Relaxed structures from a DFT study of the reaction O-H* + SiMe3(NC4H8) → O-SiMe3* + pyrrolidine (first ligand exchange) on α-cristobalite SiO2(101) with 4.9 single silanols per nm²

They can include metastable forms and reference structures, such as a clean host or a free molecule. Learned potentials proposed many of the starting structures, and made any amorphous part.

A slab (C3H24O64Si33), relaxed in r2SCAN+rVV10 with the first 40 atoms held:
124
Lattice="12.8567 0 0 -2.0524 12.6918 0 0 0 27.5" pbc="T T F"
H 7.08 2.814 6
H 3.353 5.987 6
H -0.375 9.16 6
H 8.755 12.333 6
H 1.73 0.184 6.474
H 10.859 3.357 6.474
H 7.132 6.53 6.474
H 3.405 9.703 6.474
O 5.86 1.102 7.332
O 2.133 4.275 7.332
O 11.262 7.448 7.332
O 7.535 10.621 7.332
Si 6.589 2.542 7.355
Si 2.862 5.715 7.355
Si -0.866 8.888 7.355
Si 8.264 12.061 7.355
Si 2.254 0.295 7.843
O 9.267 0.518 7.773
Si 11.383 3.467 7.843
O 5.539 3.691 7.773
Si 7.656 6.64 7.843
O 1.812 6.864 7.773
Si 3.929 9.813 7.843
O 10.941 10.037 7.773
O 0 2.816 7.898
O 9.129 5.989 7.898
O 5.402 9.162 7.898
O 1.675 12.335 7.898
Si 5.232 0.017 8.345
O 2.383 1.84 8.29
Si 1.505 3.19 8.345
O 11.512 5.013 8.29
Si 10.634 6.363 8.345
O 7.785 8.186 8.29
Si 6.907 9.536 8.345
O 4.058 11.358 8.29
O 7.806 2.577 8.414
O 4.078 5.75 8.414
O 0.351 8.923 8.414
O 9.481 12.096 8.414
Si 9.107 1.722 8.849
O 10.408 2.677 8.863
Si 5.377 4.89 8.852
O 6.679 5.848 8.863
Si 1.65 8.064 8.854
O 2.952 9.02 8.864
Si 10.78 11.238 8.854
O -0.774 12.194 8.864
O 5.254 0.659 9.821
O 1.526 3.831 9.824
O 10.662 7.012 9.819
O 6.894 10.166 9.833
O 5.189 4.296 10.342
O 8.929 1.156 10.351
O 1.456 7.493 10.354
O 10.588 10.676 10.358
O 0.054 2.183 11.241
O 9.151 5.387 11.218
O 1.728 11.694 11.232
Si 4.568 0.419 11.255
Si 0.847 3.597 11.262
Si 9.967 6.786 11.25
O 5.433 8.558 11.315
Si 6.235 9.964 11.292
O 3.545 1.63 11.572
O -0.169 4.81 11.585
O 8.969 8.012 11.567
O 5.247 11.199 11.626
Si 9.39 1.407 11.882
Si 5.648 4.527 11.879
Si 1.916 7.702 11.895
Si 11.051 10.891 11.897
O 7.123 3.927 12.15
O 10.847 0.782 12.172
O 9.523 2.979 12.23
O 5.76 6.098 12.215
O 3.379 7.082 12.155
O -0.334 10.286 12.151
O 2.034 9.27 12.265
O -1.692 12.458 12.273
O 5.713 0.445 12.393
Si 12.4 1.151 12.388
O 2.001 3.61 12.396
Si 8.664 4.339 12.362
O 11.116 6.781 12.389
Si 4.924 7.467 12.41
O 7.417 9.982 12.398
Si 1.216 10.654 12.373
Si 3.326 2.741 12.732
Si -0.415 5.923 12.738
Si 8.732 9.108 12.739
O 8.313 0.67 12.833
O 4.594 3.74 12.825
O 0.848 6.928 12.836
O 10 10.108 12.846
Si 5.014 12.327 12.768
O -0.217 1.843 13.847
O 8.9 5.029 13.822
O 1.457 11.348 13.833
O 5.121 8.046 13.91
O 2.993 1.991 14.142
O -0.766 5.183 14.147
O 8.399 8.345 14.139
H 3.318 1.089 14.242
H 0.692 1.806 14.177
H 9.81 4.995 14.151
H 8.701 7.434 14.234
H 6.031 8.187 14.2
H 2.348 11.243 14.19
O 4.775 11.647 14.202
H -0.409 4.298 14.286
H 7.731 12.035 14.923
H 7.441 10.363 15.419
H 7.647 1.535 15.707
C 7.239 11.406 15.67
Si 5.416 11.761 15.741
C 7.148 0.801 16.344
H 6.079 1.031 16.342
H 4.598 9.506 16.298
H 7.709 11.609 16.635
C 4.502 10.497 16.748
H 3.436 10.73 16.816
H 7.515 0.944 17.363
H 4.892 10.446 17.767

A slab (C3H24O64Si33), relaxed in r2SCAN+rVV10 with the first 40 atoms held:
124
Lattice="12.8567 0 0 -2.0524 12.6918 0 0 0 27.5" pbc="T T F"
H 7.08 2.814 6
H 3.353 5.987 6
H -0.375 9.16 6
H 8.755 12.333 6
H 1.73 0.184 6.474
H 10.859 3.357 6.474
H 7.132 6.53 6.474
H 3.405 9.703 6.474
O 5.86 1.102 7.332
O 2.133 4.275 7.332
O 11.262 7.448 7.332
O 7.535 10.621 7.332
Si 6.589 2.542 7.355
Si 2.862 5.715 7.355
Si -0.866 8.888 7.355
Si 8.264 12.061 7.355
Si 2.254 0.294 7.843
O 9.266 0.518 7.774
Si 11.383 3.467 7.843
O 5.539 3.691 7.774
Si 7.656 6.64 7.843
O 1.812 6.864 7.774
Si 3.929 9.813 7.843
O 10.942 10.037 7.774
O 0 2.816 7.898
O 9.129 5.989 7.898
O 5.402 9.162 7.898
O 1.675 12.335 7.898
Si 5.232 0.017 8.345
O 2.383 1.84 8.29
Si 1.505 3.19 8.345
O 11.512 5.013 8.29
Si 10.634 6.363 8.345
O 7.785 8.186 8.29
Si 6.907 9.536 8.345
O 4.058 11.358 8.29
O 7.806 2.577 8.414
O 4.078 5.75 8.414
O 0.351 8.923 8.414
O 9.48 12.096 8.414
Si 10.774 11.237 8.848
Si 9.108 1.719 8.853
O 10.408 2.677 8.864
Si 5.378 4.894 8.853
O 6.681 5.848 8.863
Si 1.65 8.065 8.853
O 2.952 9.02 8.864
O -0.775 12.188 8.866
O 5.255 0.63 9.84
O 1.525 3.821 9.83
O 10.667 7.009 9.821
O 6.93 10.182 9.821
O 10.525 10.654 10.332
O 8.935 1.15 10.354
O 5.193 4.334 10.358
O 1.459 7.488 10.351
O 9.223 5.327 11.219
O 5.475 8.519 11.231
Si 4.609 0.4 11.3
O 0.108 2.135 11.261
Si 0.871 3.563 11.278
Si 9.996 6.749 11.258
Si 6.265 9.934 11.264
O 1.735 11.697 11.292
O 3.618 1.634 11.631
O -0.155 4.763 11.625
O 8.964 7.94 11.598
O 5.252 11.139 11.613
Si 9.414 1.358 11.889
Si 5.683 4.549 11.888
Si 1.936 7.698 11.884
Si 11.049 10.824 11.851
O -0.342 10.17 11.988
O 10.884 0.74 12.137
O 7.153 3.931 12.123
O 3.411 7.09 12.124
O 9.535 2.924 12.266
O 5.799 6.114 12.272
O 2.042 9.259 12.278
O -1.659 12.382 12.252
O 5.768 0.401 12.429
Si 12.438 1.081 12.384
O 2.033 3.594 12.404
Si 8.701 4.299 12.365
O 11.154 6.766 12.388
Si 4.952 7.485 12.37
O 7.43 9.937 12.385
Si 1.168 10.618 12.36
Si 8.739 9.062 12.746
O 8.353 0.594 12.832
Si 3.375 2.765 12.762
O 4.636 3.772 12.845
Si -0.382 5.906 12.75
O 0.892 6.9 12.832
O 10.022 10.045 12.832
Si 5.059 12.252 12.781
O 8.919 5.002 13.822
O 5.144 8.189 13.83
O 1.265 11.274 13.822
O -0.179 1.729 13.86
H 0.733 1.705 14.18
O 3.037 2.082 14.202
H 9.813 4.935 14.184
O -0.733 5.222 14.187
H 6.044 8.185 14.182
O 8.396 8.337 14.163
H 4.851 10.577 14.236
O 4.901 11.539 14.226
H 8.724 7.44 14.29
H -0.28 4.404 14.416
H 3.634 1.398 14.521
H 1.303 8.394 15.126
H -1.263 10.053 15.179
H 2.883 9.138 15.366
Si 1.074 10.842 15.418
H -1.219 11.774 15.559
C 1.838 9.167 15.684
C -0.751 10.811 15.779
H 2.955 12.318 16.023
H 3.455 0.411 16.406
C 1.946 12.154 16.409
H 1.804 8.891 16.741
H -0.942 10.582 16.83
H 2.039 11.854 17.456

A slab (C3H24O64Si33), relaxed in r2SCAN+rVV10 with the first 40 atoms held:
124
Lattice="12.8567 0 0 -2.0524 12.6918 0 0 0 27.5" pbc="T T F"
H 7.08 2.814 6
H 3.353 5.987 6
H -0.375 9.16 6
H 8.755 12.333 6
H 1.73 0.184 6.474
H 10.859 3.357 6.474
H 7.132 6.53 6.474
H 3.405 9.703 6.474
O 5.86 1.102 7.332
O 2.133 4.275 7.332
O 11.262 7.448 7.332
O 7.535 10.621 7.332
Si 6.589 2.542 7.355
Si 2.862 5.715 7.355
Si -0.866 8.888 7.355
Si 8.264 12.061 7.355
Si 2.254 0.294 7.843
O 9.266 0.518 7.774
Si 11.383 3.467 7.843
O 5.539 3.691 7.774
Si 7.656 6.64 7.843
O 1.812 6.864 7.774
Si 3.929 9.813 7.843
O 10.942 10.037 7.774
O 0 2.816 7.898
O 9.129 5.989 7.898
O 5.402 9.162 7.898
O 1.675 12.335 7.898
Si 5.232 0.017 8.345
O 2.383 1.84 8.29
Si 1.505 3.19 8.345
O 11.512 5.013 8.29
Si 10.634 6.363 8.345
O 7.785 8.186 8.29
Si 6.907 9.536 8.345
O 4.058 11.358 8.29
O 7.806 2.577 8.414
O 4.078 5.75 8.414
O 0.351 8.923 8.414
O 9.48 12.096 8.414
Si 10.777 11.239 8.845
Si 9.108 1.719 8.851
O 10.408 2.677 8.863
Si 5.377 4.893 8.854
O 6.68 5.848 8.864
Si 1.648 8.064 8.851
O 2.952 9.019 8.866
O -0.772 12.189 8.866
O 5.24 0.62 9.847
O 1.549 3.846 9.814
O 10.646 7.006 9.826
O 6.949 10.166 9.826
O 8.945 1.134 10.347
O 1.431 7.49 10.345
O 10.546 10.661 10.332
O 5.187 4.331 10.358
O 0.163 2.123 11.208
Si 4.65 0.394 11.332
Si 0.898 3.564 11.256
O 9.237 5.347 11.279
Si 10.017 6.765 11.291
O 5.49 8.525 11.269
Si 6.309 9.923 11.28
O 1.825 11.664 11.379
O -0.154 4.733 11.609
O 5.302 11.143 11.608
O 3.633 1.596 11.694
O 9.007 7.966 11.661
Si 11.098 10.841 11.839
Si 9.467 1.356 11.866
Si 5.703 4.527 11.882
Si 1.953 7.639 11.868
O 3.435 7.023 12.016
O -0.299 10.161 11.961
O 10.942 0.738 12.091
O 7.169 3.887 12.076
O 9.574 2.921 12.232
O -1.585 12.399 12.233
Si 12.493 1.088 12.345
O 5.821 6.088 12.286
O 2.067 9.192 12.315
O 5.846 0.426 12.421
O 2.064 3.6 12.374
Si 8.705 4.277 12.378
O 11.21 6.767 12.383
Si 4.957 7.447 12.359
O 7.468 9.93 12.401
Si 1.208 10.56 12.379
O 8.437 0.58 12.839
Si 3.386 2.769 12.785
Si -0.359 5.866 12.752
O 0.938 6.832 12.835
Si 8.806 9.106 12.802
O 10.078 10.103 12.845
Si 5.125 12.259 12.764
O 4.669 3.748 12.854
O -0.144 1.772 13.809
O 8.824 4.888 13.874
O 5.158 8.049 13.859
O 1.283 11.21 13.873
H 4.939 8.976 14.009
H 0.76 1.749 14.152
O 3.001 2.159 14.242
H 9.708 5.085 14.205
O -0.7 5.156 14.175
O 4.957 11.49 14.169
H -0.407 4.246 14.293
O 8.666 8.486 14.288
H 7.887 7.948 14.46
H 0.887 10.702 14.584
H 3.652 1.62 14.705
H 5.758 1.377 15.331
H 4.572 0.042 15.411
Si 4.772 11.885 15.773
C 5.467 0.472 15.873
H 8.718 0.771 15.89
H 3.369 9.89 16.187
H 7.185 11.819 16.268
C 6.383 12.547 16.414
H 5.064 9.555 16.551
C 4.277 10.31 16.627
H 5.233 0.754 16.901
H 8.377 0.083 17.481
H 4.086 10.477 17.69
